Relaxed structures: Pmna PdP2O6(010) on F-43m CdS(100)

2 cells of PdP2O6(010) on 6 of CdS(100), with [001] along [01-1]; the film is strained by −0.1% and −0.9% in the plane and +0.2% along its normal. The learned potential PET-MAD placed the film on the substrate, for up to three pairs of terminations. DFT then relaxed up to 6 Å on each side of the interface, with the rest of the substrate held and the rest of the film rigid, and the same atoms of each slab alone.

The interface (48 Cd, 120 O, 40 P, 20 Pd and 48 S atoms), relaxed in r2SCAN+rVV10:
276
Lattice="0 8.2902 0 -12.4352 -4.1451 0 0 0 61.44" pbc="T T F"
Cd -8.288 -0.008 6.965
Cd -12.433 4.137 6.965
Cd -4.143 4.137 6.965
S -10.613 -0.001 7.169
S -5.963 -0.002 7.166
S -2.323 -0.001 7.169
S -10.108 4.143 7.166
S -6.468 4.144 7.169
S -1.817 4.143 7.166
Cd -10.362 -2.076 8.656
Cd -10.362 2.071 8.659
Cd -6.217 2.069 8.656
Cd -2.072 2.071 8.659
Cd -6.217 6.216 8.659
Cd -2.072 6.214 8.656
S -8.29 -2.06 10.141
S -8.289 2.061 10.142
S -4.145 2.085 10.141
S 0.001 2.061 10.142
S -4.144 6.206 10.142
S 0 6.23 10.141
Cd -8.29 0 11.591
Cd -4.145 0 11.591
Cd 0 0 11.591
Cd -8.29 4.145 11.591
Cd -4.145 4.145 11.591
Cd 0 4.145 11.591
S -10.363 0 13.057
S -6.218 0 13.057
S -2.072 0 13.057
S -10.363 4.145 13.057
S -6.218 4.145 13.057
S -2.072 4.145 13.057
Cd -10.363 -2.072 14.522
Cd -6.218 -2.073 14.522
Cd -10.363 2.072 14.522
Cd -6.218 2.073 14.522
Cd -2.072 2.072 14.522
Cd -2.072 6.218 14.522
S -8.29 -2.072 15.988
S -8.29 2.072 15.988
S -4.145 2.072 15.988
S 0 2.072 15.988
S -4.145 6.218 15.988
S 0 6.218 15.988
Cd -8.29 0 17.453
Cd -4.145 0 17.453
Cd 0 0 17.453
Cd -8.29 4.145 17.453
Cd -4.145 4.145 17.453
Cd 0 4.145 17.453
S -10.363 0 18.919
S -6.218 0 18.919
S -2.072 0 18.919
S -10.363 4.145 18.919
S -6.218 4.145 18.919
S -2.072 4.145 18.919
Cd -10.363 -2.072 20.384
Cd -6.218 -2.073 20.384
Cd -10.363 2.072 20.384
Cd -6.218 2.073 20.384
Cd -2.072 2.072 20.384
Cd -2.072 6.218 20.384
S -8.29 -2.072 21.85
S -8.29 2.072 21.85
S -4.145 2.072 21.85
S 0 2.072 21.85
S -4.145 6.218 21.85
S 0 6.218 21.85
Cd -8.29 0 23.315
Cd -4.145 0 23.315
Cd 0 0 23.315
Cd -8.29 4.145 23.315
Cd -4.145 4.145 23.315
Cd 0 4.145 23.315
S -2.096 -0.031 24.726
S -10.357 0.077 24.719
S -2.078 4.077 24.72
S -10.341 4.183 24.724
S -6.218 0.02 24.816
S -6.221 4.131 24.814
Cd -10.24 -1.993 26.155
Cd -2.156 2.038 26.237
Cd -10.288 2.116 26.235
Cd -2.205 6.146 26.161
Cd -6.227 -2.071 26.343
Cd -6.226 2.078 26.407
S -12.386 -2.292 27.43
S -0.056 6.458 27.43
S -8.317 -1.78 27.777
S -8.355 2.057 27.845
S -4.097 2.108 27.838
S -4.135 5.932 27.774
Cd -0.003 4.155 28.206
Cd -3.511 -0.142 28.524
Cd -8.965 4.302 28.54
O -1.592 3.804 29.936
O -10.888 0.373 29.965
O -1.948 -0.296 30.227
O -10.538 4.475 30.241
O -12.372 -2.087 30.512
O -0.121 6.262 30.513
P -11.529 1.045 31.112
P -0.974 3.131 31.095
P -11.415 -3.13 31.215
P -1.083 7.307 31.209
O -0.034 0.015 31.896
O -0.04 4.159 31.911
O -10.717 1.79 32.149
O -1.805 2.387 32.117
O -10.774 -2.342 32.346
O -1.735 6.519 32.333
Pd -9.397 1.036 33.412
Pd -3.123 3.121 33.397
Pd -9.382 -3.11 33.497
Pd -3.135 -1.023 33.487
O -4.6 -0.269 34.648
O -7.969 0.304 34.642
O -4.553 3.834 34.639
O -1.715 3.891 34.648
O -1.745 -0.215 34.72
O -10.803 0.254 34.656
O -10.774 4.363 34.723
O -7.925 4.405 34.653
O -6.263 -2.075 35.016
O -6.263 2.07 35.019
O -0.034 2.058 35.026
O -0.049 6.232 35.027
P -5.3 -1.025 35.732
P -11.508 1.035 35.722
P -7.253 1.042 35.728
P -5.269 3.097 35.725
P -1.016 3.109 35.716
P -7.224 5.164 35.735
P -11.502 -3.118 35.755
P -1.02 7.263 35.752
O -6.288 -0.003 36.449
O -6.233 4.143 36.449
O -0.045 4.144 36.448
O -0.044 -0.001 36.489
O -7.959 -2.359 36.788
O -10.761 -2.33 36.791
O -10.758 1.798 36.772
O -7.971 1.814 36.791
O -4.553 2.325 36.788
O -1.769 2.344 36.761
O -4.564 6.498 36.785
O -1.764 6.472 36.783
Pd -9.37 -3.111 37.986
Pd -3.152 -1.04 37.981
Pd -9.37 1.034 37.986
Pd -3.152 3.105 37.981
O -1.715 -0.244 39.125
O -10.805 0.233 39.129
O -1.715 3.901 39.125
O -10.805 4.378 39.129
O -4.519 -0.274 39.209
O -7.995 0.268 39.206
O -4.519 3.871 39.209
O -7.995 4.413 39.206
O -6.255 -2.08 39.511
O -6.255 2.065 39.511
O -0.041 2.068 39.501
O -0.041 6.213 39.501
P -11.497 -3.121 40.194
P -5.28 -1.051 40.237
P -11.497 1.024 40.194
P -7.234 1.04 40.236
P -5.28 3.094 40.237
P -1.018 3.116 40.19
P -7.234 5.185 40.236
P -1.018 7.261 40.19
O -6.26 -0.009 40.932
O -0.039 -0.004 40.917
O -6.26 4.136 40.932
O -0.039 4.141 40.917
O -10.741 -2.348 41.226
O -10.741 1.798 41.226
O -1.781 2.344 41.217
O -1.781 6.489 41.217
O -7.941 -2.318 41.295
O -7.941 1.827 41.295
O -4.585 2.306 41.303
O -4.585 6.451 41.303
Pd -3.152 -1.04 42.446
Pd -3.152 3.105 42.446
Pd -9.37 -3.111 42.452
Pd -9.37 1.034 42.452
O -1.715 -0.244 43.59
O -10.805 0.233 43.594
O -1.715 3.901 43.59
O -10.805 4.378 43.594
O -4.519 -0.274 43.675
O -7.995 0.268 43.671
O -4.519 3.871 43.675
O -7.995 4.413 43.671
O -6.255 -2.08 43.976
O -6.255 2.065 43.976
O -0.041 2.068 43.966
O -0.041 6.213 43.966
P -11.497 -3.121 44.659
P -5.28 -1.051 44.702
P -11.497 1.024 44.659
P -7.234 1.04 44.701
P -5.28 3.094 44.702
P -1.018 3.116 44.655
P -7.234 5.185 44.701
P -1.018 7.261 44.655
O -6.26 -0.009 45.397
O -0.039 -0.004 45.382
O -6.26 4.136 45.397
O -0.039 4.141 45.382
O -10.741 -2.348 45.692
O -10.741 1.798 45.692
O -1.781 2.344 45.683
O -1.781 6.489 45.683
O -7.941 -2.318 45.761
O -7.941 1.827 45.761
O -4.585 2.306 45.769
O -4.585 6.451 45.769
Pd -9.37 -3.111 46.917
Pd -3.152 -1.04 46.911
Pd -9.37 1.034 46.917
Pd -3.152 3.105 46.911
O -4.519 -0.274 48.14
O -1.715 -0.244 48.055
O -10.805 0.233 48.059
O -7.995 0.268 48.137
O -4.519 3.871 48.14
O -1.715 3.901 48.055
O -10.805 4.378 48.059
O -7.995 4.413 48.137
O -6.26 -2.073 48.41
O -6.26 2.072 48.41
O -0.043 2.066 48.453
O -0.043 6.211 48.453
P -11.489 -3.124 49.147
P -11.489 1.021 49.147
P -1.027 3.116 49.142
P -1.027 7.261 49.142
P -5.291 -1.048 49.158
P -7.227 1.044 49.154
P -5.291 3.097 49.158
P -7.227 5.189 49.154
O -6.26 -0.001 49.856
O -0.043 -0.005 49.864
O -6.26 4.144 49.856
O -0.043 4.14 49.864
O -10.75 -2.412 50.232
O -7.936 -2.285 50.194
O -10.75 1.733 50.232
O -7.936 1.86 50.194
O -4.589 2.282 50.204
O -1.774 2.406 50.225
O -4.589 6.427 50.204
O -1.774 6.551 50.225
Pd -3.246 -0.956 51.413
Pd -9.267 0.96 51.425
Pd -3.246 3.19 51.413
Pd -9.267 5.105 51.425
O -4.723 -0.197 52.401
O -7.767 0.166 52.356
O -4.723 3.948 52.401
O -7.767 4.311 52.356
O -6.257 -2.086 52.937
O -6.257 2.059 52.937
P -5.252 -1.028 53.607
P -7.266 0.991 53.578
P -5.252 3.118 53.607
P -7.266 5.137 53.578
O -6.268 -0.013 54.32
O -6.268 4.132 54.32
O -8.318 -2.556 54.394
O -8.318 1.589 54.394
O -4.239 2.511 54.459
O -4.239 6.656 54.459

The strained slab of Pmna PdP2O6(010) alone (120 O, 40 P and 20 Pd atoms), relaxed in r2SCAN+rVV10:
180
Lattice="0 8.2902 0 -12.4352 -4.1451 0 0 0 38.4" pbc="T T F"
O -10.554 0.409 7.335
O -10.552 4.552 7.334
O -2.135 -0.47 7.547
O -0.103 2.056 7.57
O -2.138 3.672 7.553
O -0.103 6.203 7.569
P -11.503 -3.113 8.243
P -11.505 1.033 8.243
P -1.072 3.063 8.343
P -1.071 7.211 8.342
O -0.05 4.127 8.964
O -0.047 8.272 8.964
O -10.937 -2.282 9.426
O -10.939 1.865 9.426
O -1.538 2.232 9.568
O -1.54 6.378 9.565
Pd -9.491 -3.078 10.41
Pd -9.492 1.068 10.41
Pd -3.044 3.049 10.439
Pd -3.044 7.195 10.439
O -4.598 -0.304 11.495
O -7.974 0.305 11.524
O -4.6 3.84 11.494
O -7.973 4.449 11.524
O -1.782 -0.226 11.726
O -10.779 0.248 11.694
O -1.784 3.92 11.727
O -10.778 4.392 11.695
O -6.28 -2.069 11.921
O -6.28 2.074 11.92
O -0.049 2.086 12.014
O -0.05 6.231 12.012
P -5.289 -1.028 12.607
P -7.258 1.03 12.62
P -5.29 3.115 12.607
P -7.258 5.175 12.62
P -11.516 -3.096 12.726
P -11.517 1.05 12.726
P -1.022 3.113 12.736
P -1.022 7.257 12.736
O -6.27 0 13.328
O -6.27 4.145 13.327
O -0.047 0.007 13.451
O -0.048 4.153 13.452
O -7.989 -2.365 13.691
O -7.989 1.779 13.691
O -4.545 2.371 13.673
O -4.546 6.517 13.674
O -10.775 -2.314 13.766
O -10.776 1.831 13.766
O -1.742 2.317 13.78
O -1.744 6.462 13.78
Pd -9.378 -3.11 14.931
Pd -3.16 -1.039 14.926
Pd -9.378 1.035 14.931
Pd -3.16 3.106 14.926
O -1.723 -0.243 16.07
O -10.813 0.233 16.074
O -1.723 3.902 16.07
O -10.813 4.379 16.074
O -4.527 -0.273 16.155
O -8.003 0.269 16.151
O -4.527 3.872 16.155
O -8.003 4.414 16.151
O -0.049 2.069 16.446
O -0.049 6.214 16.446
O -6.263 -2.079 16.456
O -6.263 2.066 16.456
P -11.505 -3.12 17.139
P -11.505 1.025 17.139
P -1.026 3.117 17.135
P -1.026 7.263 17.135
P -5.288 -1.05 17.182
P -7.242 1.041 17.181
P -5.288 3.095 17.182
P -7.242 5.186 17.181
O -6.268 -0.008 17.877
O -0.047 -0.003 17.862
O -6.268 4.137 17.877
O -0.047 4.142 17.862
O -10.748 -2.347 18.172
O -7.949 -2.317 18.241
O -10.748 1.799 18.172
O -7.949 1.828 18.241
O -4.593 2.307 18.248
O -1.789 2.345 18.163
O -4.593 6.452 18.248
O -1.789 6.49 18.163
Pd -9.378 -3.11 19.397
Pd -3.16 -1.039 19.392
Pd -9.378 1.035 19.397
Pd -3.16 3.106 19.392
O -1.723 -0.243 20.535
O -10.813 0.233 20.539
O -1.723 3.902 20.535
O -10.813 4.379 20.539
O -4.527 -0.273 20.62
O -8.003 0.269 20.617
O -4.527 3.872 20.62
O -8.003 4.414 20.617
O -6.263 -2.079 20.921
O -6.263 2.066 20.921
O -0.049 2.069 20.911
O -0.049 6.214 20.911
P -11.505 -3.12 21.604
P -5.288 -1.05 21.648
P -11.505 1.025 21.604
P -7.242 1.041 21.647
P -5.288 3.095 21.648
P -1.026 3.117 21.601
P -7.242 5.186 21.647
P -1.026 7.263 21.601
O -6.268 -0.008 22.343
O -0.047 -0.003 22.328
O -6.268 4.137 22.343
O -0.047 4.142 22.328
O -10.748 -2.347 22.637
O -10.748 1.799 22.637
O -1.789 2.345 22.628
O -1.789 6.49 22.628
O -7.949 -2.317 22.706
O -7.949 1.828 22.706
O -4.593 2.307 22.714
O -4.593 6.452 22.714
Pd -9.378 -3.11 23.862
Pd -3.16 -1.039 23.857
Pd -9.378 1.035 23.862
Pd -3.16 3.106 23.857
O -1.723 -0.243 25
O -10.813 0.233 25.005
O -1.723 3.902 25
O -10.813 4.379 25.005
O -4.527 -0.273 25.085
O -8.003 0.269 25.082
O -4.527 3.872 25.085
O -8.003 4.414 25.082
O -6.268 -2.072 25.355
O -6.268 2.073 25.355
O -0.051 2.067 25.398
O -0.051 6.212 25.398
P -11.497 -3.123 26.092
P -5.299 -1.047 26.103
P -11.497 1.022 26.092
P -7.235 1.045 26.1
P -5.299 3.098 26.103
P -1.035 3.117 26.087
P -7.235 5.19 26.1
P -1.035 7.262 26.087
O -6.268 0 26.801
O -0.051 -0.004 26.809
O -6.268 4.145 26.801
O -0.051 4.141 26.809
O -7.944 -2.284 27.14
O -7.944 1.861 27.14
O -4.597 2.283 27.15
O -4.597 6.428 27.15
O -10.758 -2.411 27.177
O -10.758 1.734 27.177
O -1.782 2.407 27.17
O -1.782 6.552 27.17
Pd -3.254 -0.955 28.358
Pd -9.275 0.961 28.371
Pd -3.254 3.191 28.358
Pd -9.275 5.106 28.371
O -4.731 -0.196 29.346
O -7.775 0.167 29.302
O -4.731 3.949 29.346
O -7.775 4.312 29.302
O -6.264 -2.085 29.883
O -6.264 2.06 29.883
P -7.274 0.992 30.523
P -7.274 5.138 30.523
P -5.26 -1.026 30.552
P -5.26 3.119 30.552
O -8.326 -2.555 31.339
O -6.276 -0.012 31.265
O -8.326 1.59 31.339
O -6.276 4.133 31.265
O -4.247 2.512 31.404
O -4.247 6.657 31.404
